Relaxed structures: Pnma GeSe(100) on Pmn21 Cu3AsS4(010)

5 cells of GeSe(100) on 2 of Cu3AsS4(010), with [011] along [001]; the film is strained by +3.1% and +0.4% in the plane and −0.9% along its normal. The learned potential PET-MAD placed the film on the substrate, for up to three pairs of terminations. DFT then relaxed up to 6 Å on each side of the interface, with the rest of the substrate held and the rest of the film rigid, and the same atoms of each slab alone.

The strained slab of Pnma GeSe(100) alone (50 Ge and 50 Se atoms), relaxed in r2SCAN+rVV10:
100
Lattice="6.1074 0 0 0 14.6702 0 0 0 38.4" pbc="T T F"
Ge 0.259 1.495 6.996
Ge 2.702 4.429 6.996
Ge 5.145 7.363 6.996
Ge 1.481 10.297 6.996
Ge 3.924 13.231 6.996
Se 2.797 1.875 7.215
Se 5.24 4.809 7.215
Se 1.575 7.743 7.215
Se 4.018 10.677 7.215
Se 0.354 13.611 7.215
Se 5.861 1.867 9.447
Se 2.196 4.801 9.447
Se 4.639 7.734 9.448
Se 0.975 10.669 9.448
Se 3.418 13.603 9.448
Ge 3.32 1.485 9.685
Ge 5.763 4.419 9.685
Ge 2.099 7.353 9.685
Ge 4.542 10.287 9.685
Ge 0.878 13.221 9.685
Ge 1.239 0.755 12.414
Ge 3.682 3.689 12.414
Ge 0.018 6.623 12.414
Ge 2.461 9.557 12.414
Ge 4.904 12.491 12.414
Se 4.821 0.354 12.709
Se 1.156 3.288 12.709
Se 3.599 6.222 12.709
Se 6.042 9.156 12.709
Se 2.378 12.09 12.709
Se 1.767 0.352 14.892
Se 4.21 3.286 14.892
Se 0.546 6.22 14.892
Se 2.989 9.154 14.892
Se 5.432 12.088 14.892
Ge 4.292 0.752 15.187
Ge 0.628 3.686 15.187
Ge 3.071 6.62 15.187
Ge 5.514 9.554 15.187
Ge 1.849 12.488 15.187
Ge 0.308 1.487 17.814
Ge 2.751 4.421 17.814
Ge 5.194 7.355 17.814
Ge 1.529 10.289 17.814
Ge 3.972 13.223 17.814
Se 2.835 1.892 18.114
Se 5.278 4.826 18.114
Se 1.614 7.76 18.114
Se 4.057 10.694 18.114
Se 0.392 13.628 18.114
Se 5.889 1.893 20.29
Se 2.225 4.827 20.29
Se 4.668 7.761 20.29
Se 1.003 10.695 20.29
Se 3.446 13.629 20.29
Ge 3.363 1.491 20.589
Ge 5.806 4.425 20.589
Ge 2.142 7.359 20.589
Ge 4.585 10.293 20.589
Ge 0.92 13.227 20.589
Ge 1.239 0.755 23.216
Ge 3.682 3.689 23.216
Ge 0.018 6.623 23.216
Ge 2.461 9.557 23.216
Ge 4.904 12.491 23.216
Se 4.821 0.354 23.51
Se 1.156 3.288 23.51
Se 3.599 6.222 23.51
Se 6.042 9.156 23.51
Se 2.378 12.09 23.51
Se 1.767 0.352 25.694
Se 4.21 3.286 25.694
Se 0.546 6.22 25.694
Se 2.989 9.154 25.694
Se 5.432 12.088 25.694
Ge 4.292 0.752 25.988
Ge 0.628 3.686 25.988
Ge 3.071 6.62 25.988
Ge 5.514 9.554 25.988
Ge 1.849 12.488 25.988
Ge 0.272 1.473 28.742
Ge 2.715 4.407 28.742
Ge 5.158 7.341 28.742
Ge 1.493 10.275 28.742
Ge 3.936 13.209 28.742
Se 2.81 1.864 28.986
Se 5.253 4.798 28.986
Se 1.588 7.732 28.986
Se 4.031 10.666 28.986
Se 0.367 13.6 28.986
Se 5.85 1.874 31.197
Se 2.186 4.808 31.197
Se 4.629 7.742 31.197
Se 0.965 10.676 31.197
Se 3.408 13.61 31.197
Ge 3.314 1.489 31.437
Ge 5.756 4.423 31.437
Ge 2.092 7.357 31.437
Ge 4.535 10.291 31.437
Ge 0.871 13.225 31.437
